Relaxed structures: R-3m Sb2Te3(0001) on I4/mmm Rb2HgO2(110)

5 cells of Sb2Te3(0001) on 2 of Rb2HgO2(110), with [10-10] along [1-1-1]; the film is strained by +4.9% and −1.0% in the plane and −2.3% along its normal. The learned potential PET-MAD placed the film on the substrate, for up to three pairs of terminations. DFT then relaxed up to 6 Å on each side of the interface, with the rest of the substrate held and the rest of the film rigid, and the same atoms of each slab alone.

The interface (14 Hg, 28 O, 28 Rb, 30 Sb and 45 Te atoms), relaxed in r2SCAN+rVV10:
145
Lattice="2.8901 7.1313 0 -8.6702 7.1313 0 0 0 61.44" pbc="T T F"
O -0.006 1.966 6.731
Rb -2.894 2.426 6.655
Rb -0.002 4.703 6.659
O -2.892 5.162 6.732
Hg -2.891 7.129 6.72
Hg 2.889 7.129 6.72
O -2.897 9.097 6.731
Rb -5.784 9.557 6.655
Rb -2.891 11.834 6.659
O -5.782 12.293 6.732
O -5.781 5.163 9.523
O -0.001 5.163 9.523
Hg -5.782 7.131 9.526
Hg -0.002 7.131 9.526
O -5.789 9.1 9.517
O -0.009 9.1 9.517
Rb -0.003 2.396 9.591
Rb -2.892 4.737 9.59
Rb -2.894 9.527 9.591
Rb -5.782 11.868 9.59
Hg 0 0 12.467
O 0 1.984 12.467
Rb -2.89 2.386 12.467
Rb 0 4.745 12.467
O -2.89 5.147 12.467
Hg -2.89 7.131 12.467
O -2.89 9.115 12.467
Rb -5.78 9.518 12.467
Rb -2.89 11.876 12.467
O -5.78 12.279 12.467
Rb 0 2.386 15.357
Rb -2.89 4.745 15.357
O -5.78 5.147 15.357
O 0 5.147 15.357
Hg -5.78 7.131 15.357
Hg 0 7.131 15.357
O -5.78 9.115 15.357
O 0 9.115 15.357
Rb -2.89 9.518 15.357
Rb -5.78 11.876 15.357
Hg 0 0 18.247
O 0 1.984 18.247
Rb -2.89 2.386 18.247
Rb 0 4.745 18.247
O -2.89 5.147 18.247
Hg -2.89 7.131 18.247
O -2.89 9.115 18.247
Rb -5.78 9.518 18.247
Rb -2.89 11.876 18.247
O -5.78 12.279 18.247
Rb 0.004 2.379 21.142
Rb -2.887 4.725 21.126
Rb -2.889 9.513 21.125
Rb -5.78 11.867 21.135
O -5.776 5.155 21.167
O -0.002 5.151 21.171
Hg -5.777 7.123 21.172
Hg 0 7.118 21.169
O -5.777 9.09 21.169
O 0.004 9.085 21.162
O 0.003 1.948 23.993
Rb -2.87 2.38 24.038
O -2.88 5.141 23.97
Hg -2.869 7.108 23.978
O -2.864 9.076 23.959
Rb -5.782 9.541 24.045
Rb -2.873 11.805 24.033
O -5.781 12.272 23.975
Hg -5.783 14.241 24.006
Rb -0.001 4.713 24.059
Te -3.215 4.407 27.229
Te 0.244 7.224 27.248
Te -3.796 8.686 27.239
Te 0.843 2.958 27.272
Te -4.357 12.973 27.279
Sb -1.651 2.473 28.939
Sb 1.825 5.264 28.93
Sb -2.214 6.752 28.895
Sb -6.218 8.16 28.941
Sb -2.768 11.044 28.923
Te -0.652 4.786 30.846
Te -0.074 0.519 30.896
Te -4.687 6.212 30.869
Te -1.22 9.06 30.861
Te -5.265 10.51 30.883
Sb 0.947 2.826 32.824
Sb -3.099 4.252 32.824
Sb 0.369 7.105 32.824
Sb -3.677 8.531 32.824
Sb -4.255 12.81 32.824
Te -1.541 2.328 34.485
Te 1.927 5.18 34.485
Te -2.119 6.606 34.485
Te -6.165 8.033 34.485
Te -2.697 10.885 34.485
Te -0.059 0.519 37.428
Te -0.637 4.797 37.428
Te -4.683 6.224 37.428
Te -1.215 9.076 37.428
Te -5.261 10.502 37.428
Sb 0.918 2.876 39.089
Sb -3.128 4.302 39.089
Sb 0.34 7.155 39.089
Sb -3.706 8.581 39.089
Sb -4.284 12.86 39.089
Te -1.573 2.374 41.026
Te 1.895 5.227 41.026
Te -2.151 6.653 41.026
Te -6.197 8.079 41.026
Te -2.729 10.932 41.026
Sb -0.016 0.449 42.962
Sb -0.594 4.728 42.962
Sb -4.64 6.154 42.962
Sb -1.172 9.006 42.962
Sb -5.218 10.433 42.962
Te 0.964 2.803 44.623
Te -3.082 4.229 44.623
Te 0.386 7.082 44.623
Te -3.66 8.508 44.623
Te -4.238 12.787 44.623
Te -1.601 2.42 47.567
Te 1.867 5.273 47.567
Te -2.179 6.699 47.567
Te -6.225 8.125 47.567
Te -2.757 10.978 47.567
Sb -0.045 0.499 49.228
Sb -0.623 4.778 49.228
Sb -4.669 6.204 49.228
Sb -1.201 9.057 49.228
Sb -5.247 10.483 49.228
Te 0.963 2.803 51.158
Te -3.083 4.229 51.158
Te 0.385 7.081 51.158
Te -3.661 8.508 51.158
Te -4.239 12.786 51.158
Sb -1.514 2.281 53.1
Sb 1.954 5.133 53.1
Sb -2.092 6.559 53.1
Sb -6.138 7.986 53.1
Sb -2.67 10.838 53.1
Te 0.055 0.334 54.752
Te -0.523 4.613 54.752
Te -4.569 6.039 54.752
Te -1.101 8.892 54.752
Te -5.147 10.318 54.752

The strained slab of R-3m Sb2Te3(0001) alone (30 Sb and 45 Te atoms), relaxed in r2SCAN+rVV10:
75
Lattice="2.8901 7.1313 0 -8.6702 7.1313 0 0 0 40.96" pbc="T T F"
Te 0.851 2.964 6.751
Te -3.195 4.39 6.751
Te 0.273 7.243 6.751
Te -3.773 8.669 6.751
Te -4.351 12.948 6.751
Sb -1.623 2.451 8.407
Sb 1.845 5.304 8.407
Sb -2.201 6.73 8.407
Sb -6.247 8.156 8.407
Sb -2.779 11.009 8.407
Te -0.056 0.5 10.348
Te -0.634 4.779 10.348
Te -4.68 6.205 10.348
Te -1.212 9.058 10.348
Te -5.258 10.484 10.348
Sb 0.95 2.804 12.28
Sb -3.096 4.231 12.28
Sb 0.372 7.083 12.28
Sb -3.675 8.51 12.28
Sb -4.253 12.788 12.28
Te -1.538 2.306 13.941
Te 1.93 5.159 13.941
Te -2.116 6.585 13.941
Te -6.162 8.011 13.941
Te -2.694 10.864 13.941
Te -0.057 0.497 16.885
Te -0.635 4.776 16.885
Te -4.681 6.202 16.885
Te -1.213 9.055 16.885
Te -5.259 10.481 16.885
Sb 0.921 2.855 18.546
Sb -3.125 4.281 18.546
Sb 0.343 7.134 18.546
Sb -3.703 8.56 18.546
Sb -4.282 12.839 18.546
Te -1.57 2.353 20.483
Te 1.898 5.206 20.483
Te -2.148 6.632 20.483
Te -6.194 8.058 20.483
Te -2.726 10.911 20.483
Sb -0.014 0.427 22.419
Sb -0.592 4.706 22.419
Sb -4.638 6.133 22.419
Sb -1.17 8.985 22.419
Sb -5.216 10.411 22.419
Te 0.966 2.782 24.08
Te -3.08 4.208 24.08
Te 0.388 7.06 24.08
Te -3.658 8.487 24.08
Te -4.236 12.766 24.08
Te -1.598 2.399 27.023
Te 1.87 5.252 27.023
Te -2.176 6.678 27.023
Te -6.222 8.104 27.023
Te -2.754 10.957 27.023
Sb -0.043 0.478 28.684
Sb -0.621 4.757 28.684
Sb -4.667 6.183 28.684
Sb -1.199 9.035 28.684
Sb -5.245 10.462 28.684
Te 0.965 2.781 30.615
Te -3.081 4.207 30.615
Te 0.387 7.06 30.615
Te -3.659 8.486 30.615
Te -4.237 12.765 30.615
Sb -1.511 2.259 32.556
Sb 1.957 5.112 32.556
Sb -2.089 6.538 32.556
Sb -6.135 7.964 32.556
Sb -2.667 10.817 32.556
Te 0.057 0.313 34.209
Te -0.521 4.592 34.209
Te -4.567 6.018 34.209
Te -1.099 8.87 34.209
Te -5.145 10.297 34.209
